Relaxed surfaces of Li2Si2O5 (Ccc2)

Miller indices refer to the conventional cell with roughly a = 5.8 Å, b = 14.6 Å, c = 4.8 Å. A slab's termination, or an adsorbate's site, needn't be the most stable one. Unless it was free, the lattice is the bulk crystal's, which may come from another functional.

A (111) slab (12 Li, 30 O and 12 Si atoms), relaxed in r2SCAN with the first 18 atoms held:
54
Lattice="7.5189 0 0 -2.2407 7.5457 0 0 0 24.1163" pbc="T T F"
O 3.767 3.124 10.634
Li 2.124 4.341 10.608
O 2.496 6.237 10.782
Li -0.756 4.164 11.31
Si -1.612 7.251 11.348
O -0.538 6.091 11.361
O 1.229 1.121 11.842
O 4.988 1.121 11.842
Si 2.993 7.081 12.023
Si 4.388 2.602 12.078
O 0.977 3.763 12.06
O 4.612 6.855 12.292
O 5.462 3.617 12.639
Si 1.474 2.432 12.753
Li 0.605 5.515 12.806
O 3.093 2.503 13.097
O 2.248 6.574 13.406
Li 5.245 5.338 13.509
Li 5.555 5.235 6.906
O -0.696 4.006 7.081
O -2.06 7.008 7.378
O 2.423 6.813 7.703
Li 2.222 4.929 7.814
Si 3.834 0.431 8.24
O 0.605 2.016 8.312
O 4.352 1.899 8.357
Si -0.101 3.503 8.431
O 4.011 4.525 8.353
Si 0.729 0.437 8.456
Li 4.053 6.372 8.633
O 2.375 0.161 8.797
O 0.987 4.445 9.147
Si 4.581 3.318 9.179
O 6.16 3.346 9.595
O 5.273 7.517 9.874
Li 0.715 6.076 9.972
Li -0.772 3.616 13.987
O 0.72 2.144 14.241
O -0.536 5.469 14.308
Li 3.643 3.353 14.942
Si 2.853 6.288 14.901
O 4.023 5.237 14.979
O 5.603 0.212 15.457
O 5.467 2.915 15.514
O 2.051 0.235 15.626
Si 1.431 1.709 15.717
Si -0.042 6.137 15.679
Si 6.194 1.597 15.824
O 1.609 5.889 15.844
O 2.304 2.9 16.243
Li 5.362 4.687 16.26
O 0.031 1.575 16.638
O -0.585 5.349 16.947
Li 1.194 4.33 16.972
